Relaxed structures from a DFT study of these cases:
- an inhibitor layer of butylphosphonic acid (bound by BuPO3H2 → PC4H10O3* + ½ H2) on bare Ru(0001)
- a full inhibitor layer of butylphosphonic acid (bound by BuPO3H2 → PC4H10O3* + ½ H2) on bare Ru(0001)

They can include metastable forms and reference structures, such as a clean host or a free molecule. Learned potentials proposed many of the starting structures, and made any amorphous part.

A slab (Ru100), relaxed in r2SCAN+rVV10 with the first 50 atoms held:
100
Lattice="13.485 0 0 -6.7425 11.6784 0 0 0 27.5" pbc="T T F"
Ru 0 1.557 6
Ru 2.697 1.557 6
Ru 5.394 1.557 6
Ru 8.091 1.557 6
Ru 10.788 1.557 6
Ru -1.349 3.893 6
Ru 1.348 3.893 6
Ru 4.045 3.893 6
Ru 6.742 3.893 6
Ru 9.439 3.893 6
Ru -2.697 6.229 6
Ru 0 6.229 6
Ru 2.697 6.229 6
Ru 5.394 6.229 6
Ru 8.091 6.229 6
Ru -4.046 8.564 6
Ru -1.349 8.564 6
Ru 1.348 8.564 6
Ru 4.045 8.564 6
Ru 6.742 8.564 6
Ru -5.394 10.9 6
Ru -2.697 10.9 6
Ru 0 10.9 6
Ru 2.697 10.9 6
Ru 5.394 10.9 6
Ru 1.348 0.779 8.126
Ru 4.045 0.779 8.126
Ru 6.742 0.779 8.126
Ru 9.439 0.779 8.126
Ru 12.136 0.779 8.126
Ru 0 3.114 8.126
Ru 2.697 3.114 8.126
Ru 5.394 3.114 8.126
Ru 8.091 3.114 8.126
Ru 10.788 3.114 8.126
Ru -1.349 5.45 8.126
Ru 1.348 5.45 8.126
Ru 4.045 5.45 8.126
Ru 6.742 5.45 8.126
Ru 9.439 5.45 8.126
Ru -2.697 7.786 8.126
Ru 0 7.786 8.126
Ru 2.697 7.786 8.126
Ru 5.394 7.786 8.126
Ru 8.091 7.786 8.126
Ru -4.046 10.121 8.126
Ru -1.349 10.121 8.126
Ru 1.348 10.121 8.126
Ru 4.045 10.121 8.126
Ru 6.742 10.121 8.126
Ru -0.001 1.558 10.254
Ru 2.696 1.558 10.254
Ru 5.393 1.558 10.254
Ru 8.09 1.558 10.254
Ru 10.787 1.558 10.254
Ru -1.349 3.893 10.254
Ru 1.348 3.893 10.254
Ru 4.045 3.893 10.254
Ru 6.742 3.893 10.253
Ru 9.439 3.893 10.254
Ru -2.698 6.229 10.254
Ru -0.001 6.229 10.254
Ru 2.696 6.229 10.254
Ru 5.393 6.229 10.254
Ru 8.09 6.229 10.254
Ru -4.046 8.565 10.254
Ru -1.35 8.565 10.254
Ru 1.348 8.565 10.254
Ru 4.045 8.565 10.254
Ru 6.742 8.565 10.254
Ru -5.395 10.9 10.254
Ru -2.698 10.9 10.254
Ru -0.001 10.9 10.254
Ru 2.696 10.9 10.254
Ru 5.393 10.9 10.254
Ru 1.349 0.779 12.306
Ru 4.046 0.778 12.306
Ru 6.742 0.778 12.306
Ru 9.439 0.779 12.306
Ru 12.137 0.779 12.306
Ru 0 3.115 12.306
Ru 2.697 3.114 12.305
Ru 5.393 3.114 12.305
Ru 8.091 3.115 12.306
Ru 10.787 3.114 12.306
Ru -1.347 5.45 12.306
Ru 9.438 5.45 12.306
Ru 1.348 5.45 12.306
Ru 4.045 5.45 12.305
Ru 6.743 5.45 12.306
Ru -2.697 7.786 12.306
Ru 0.001 7.784 12.306
Ru 2.696 7.785 12.306
Ru 5.395 7.785 12.306
Ru 8.09 7.785 12.306
Ru -4.045 10.122 12.306
Ru -1.35 10.123 12.306
Ru 1.348 10.122 12.306
Ru 4.045 10.121 12.306
Ru 6.742 10.121 12.306

A slab (C32H80O24P8Ru100), relaxed in r2SCAN+rVV10 with the first 50 atoms held:
244
Lattice="13.485 0 0 -6.7425 11.6784 0 0 0 27.5" pbc="T T F"
Ru 0 1.557 6
Ru 2.697 1.557 6
Ru 5.394 1.557 6
Ru 8.091 1.557 6
Ru 10.788 1.557 6
Ru -1.349 3.893 6
Ru 1.348 3.893 6
Ru 4.045 3.893 6
Ru 6.742 3.893 6
Ru 9.439 3.893 6
Ru -2.697 6.229 6
Ru 0 6.229 6
Ru 2.697 6.229 6
Ru 5.394 6.229 6
Ru 8.091 6.229 6
Ru -4.046 8.564 6
Ru -1.349 8.564 6
Ru 1.348 8.564 6
Ru 4.045 8.564 6
Ru 6.742 8.564 6
Ru -5.394 10.9 6
Ru -2.697 10.9 6
Ru 0 10.9 6
Ru 2.697 10.9 6
Ru 5.394 10.9 6
Ru 1.348 0.779 8.126
Ru 4.045 0.779 8.126
Ru 6.742 0.779 8.126
Ru 9.439 0.779 8.126
Ru 12.136 0.779 8.126
Ru 0 3.114 8.126
Ru 2.697 3.114 8.126
Ru 5.394 3.114 8.126
Ru 8.091 3.114 8.126
Ru 10.788 3.114 8.126
Ru -1.349 5.45 8.126
Ru 1.348 5.45 8.126
Ru 4.045 5.45 8.126
Ru 6.742 5.45 8.126
Ru 9.439 5.45 8.126
Ru -2.697 7.786 8.126
Ru 0 7.786 8.126
Ru 2.697 7.786 8.126
Ru 5.394 7.786 8.126
Ru 8.091 7.786 8.126
Ru -4.046 10.121 8.126
Ru -1.349 10.121 8.126
Ru 1.348 10.121 8.126
Ru 4.045 10.121 8.126
Ru 6.742 10.121 8.126
Ru 10.779 1.555 10.237
Ru -2.705 6.21 10.236
Ru 0.002 6.226 10.237
Ru -4.064 8.573 10.25
Ru -1.345 8.569 10.247
Ru 0.007 1.565 10.252
Ru 2.701 1.559 10.255
Ru 5.403 1.559 10.255
Ru 8.094 1.561 10.266
Ru -1.353 3.887 10.258
Ru 1.343 3.899 10.256
Ru 4.048 3.895 10.256
Ru 6.753 3.895 10.278
Ru 9.426 3.891 10.266
Ru 2.694 6.228 10.252
Ru 5.406 6.23 10.254
Ru 8.089 6.232 10.259
Ru 1.346 8.563 10.27
Ru 4.049 8.572 10.252
Ru 6.741 8.573 10.267
Ru -5.392 10.9 10.271
Ru -2.687 10.892 10.267
Ru 0.01 10.886 10.281
Ru 2.694 10.886 10.278
Ru 5.398 10.899 10.262
Ru -2.733 7.747 12.221
Ru 1.367 0.799 12.295
Ru 4.067 0.788 12.274
Ru 6.744 0.755 12.28
Ru 9.435 0.768 12.296
Ru 12.124 0.823 12.251
Ru -0.02 3.125 12.306
Ru 2.687 3.12 12.279
Ru 5.386 3.117 12.29
Ru 8.101 3.119 12.349
Ru 10.77 3.142 12.275
Ru -1.384 5.426 12.264
Ru 9.463 5.42 12.27
Ru 1.339 5.468 12.296
Ru 4.052 5.471 12.277
Ru 6.763 5.45 12.33
Ru -0.037 7.739 12.279
Ru 2.73 7.788 12.277
Ru 5.403 7.791 12.257
Ru 8.066 7.798 12.32
Ru -4.035 10.13 12.303
Ru -1.333 10.088 12.328
Ru 4.081 10.117 12.32
Ru 6.755 10.147 12.329
Ru 1.356 10.061 12.358
O 12.024 0.918 14.29
O -0.452 7.414 14.346
O 9.275 0.691 14.39
O 4.161 0.796 14.394
O 0.048 3.228 14.412
O 2.594 3.197 14.404
O 1.329 5.415 14.428
O -2.853 7.694 14.353
O -3.903 10.217 14.43
O 6.79 0.71 14.493
O 6.618 5.269 14.528
O 4.081 5.578 14.471
O 3.111 7.819 14.464
O 8.146 7.998 14.515
O -1.337 9.815 14.513
O 4.347 10.163 14.487
O 8.051 2.949 14.552
H 4.071 3.083 14.606
O 5.088 3.276 14.567
H -3.751 8.072 14.585
O 1.407 9.621 14.602
O 6.761 10.558 14.596
H 5.866 0.971 14.738
H 3.464 6.885 14.694
O 1.676 0.68 14.8
H -5.796 11.592 14.756
P 1.314 3.94 14.872
P -1.488 8.369 14.901
P 5.382 11.217 14.906
P 8.134 1.499 14.954
P 5.265 4.801 15.019
H 5.419 8.742 15.007
P -3.683 11.607 14.989
P 2.122 8.61 15.427
H 1.104 6.728 15.483
O 5.786 7.972 15.518
H 7.44 5.802 15.739
P 7.338 7.879 15.767
O 1.359 7.437 16.147
H -0.829 1.902 16.369
O 7.591 6.494 16.459
H 3.14 10.372 16.467
C 8.248 1.266 16.732
C 1.393 3.919 16.668
C -1.85 8.129 16.65
H -2.876 8.506 16.708
H -2.166 11.225 16.695
C -3.235 11.46 16.731
C 5.224 11.577 16.672
H 10.902 0.111 16.781
C 5.154 4.726 16.821
H -1.928 7.044 16.783
C 2.959 9.365 16.818
H 7.63 10.006 16.785
H 8.036 0.204 16.9
H 2.377 4.321 16.933
H 3.933 8.875 16.915
H 9.309 1.418 16.956
H 1.396 2.866 16.956
H 4.572 3.821 17.027
H 0.24 5.702 17.097
C 7.784 8.976 17.107
H -3.732 10.584 17.144
C 12.712 1.143 17.153
H 3.661 1.889 17.198
H -0.666 4.214 17.234
H 6.16 4.525 17.192
H 0.289 0.916 17.287
H 3.507 6.059 17.29
H -4.629 8.826 17.25
H 5.43 10.696 17.283
H 6.351 2.073 17.392
C 0.31 4.667 17.435
H 5.079 6.819 17.358
H 7.703 3.194 17.469
H -0.746 9.779 17.486
C 3.244 0.975 17.636
C 7.417 2.152 17.641
C 4.548 5.899 17.591
H 2.166 1.14 17.708
C -1.042 8.761 17.765
H -0.121 8.197 17.912
H 1.289 9.899 18.086
C 2.259 9.404 18.172
H 5.997 8.888 18.321
H 11.032 1.74 18.35
C 7.067 8.673 18.424
C 12.123 1.687 18.457
H 2.06 8.391 18.532
H -1.034 2.716 18.601
H 7.147 7.607 18.655
H 3.207 11.207 18.848
C 0.616 4.658 18.93
H -2.746 9.408 18.886
C 3.799 0.762 19.04
H 4.895 0.769 19.003
C 7.63 1.801 19.11
H 1.593 5.13 19.085
C 4.633 5.627 19.089
C -1.852 8.798 19.055
H 4.126 9.758 19.166
C 3.11 10.168 19.181
H 7.27 0.78 19.288
H 8.706 1.778 19.319
H 0.73 3.624 19.275
H 4.15 4.669 19.308
H -2.217 7.789 19.28
H -5.839 10.55 19.299
H 5.687 5.497 19.36
H -3.225 11.44 19.387
H -0.506 6.424 19.463
H -1.423 4.928 19.622
C 7.65 9.489 19.573
H 5.452 11.516 19.602
C 12.476 0.886 19.701
H 3.487 2.809 19.688
H 2.946 6.818 19.748
H -4.784 9.21 19.702
C -0.435 5.376 19.761
H 4.483 7.679 19.764
H 0.068 0.921 19.888
H 5.873 2.833 19.851
H 7.355 3.78 19.932
C 3.292 1.793 20.036
C 4.013 6.712 19.952
H -0.736 10.368 20.041
C 6.944 2.775 20.055
H 2.211 1.703 20.169
C -1.076 9.348 20.24
H -0.191 8.741 20.445
H 11.976 1.282 20.588
C 2.574 10.136 20.603
H 1.586 10.596 20.664
H -0.201 5.347 20.827
H 5.856 9.575 20.796
C 6.906 9.285 20.884
H 3.761 1.678 21.015
H 4.128 6.49 21.015
H 2.487 9.11 20.969
H 7.071 2.485 21.099
H -1.685 9.372 21.146
H 6.931 8.237 21.19
H 3.235 10.678 21.284
H 7.345 9.879 21.688
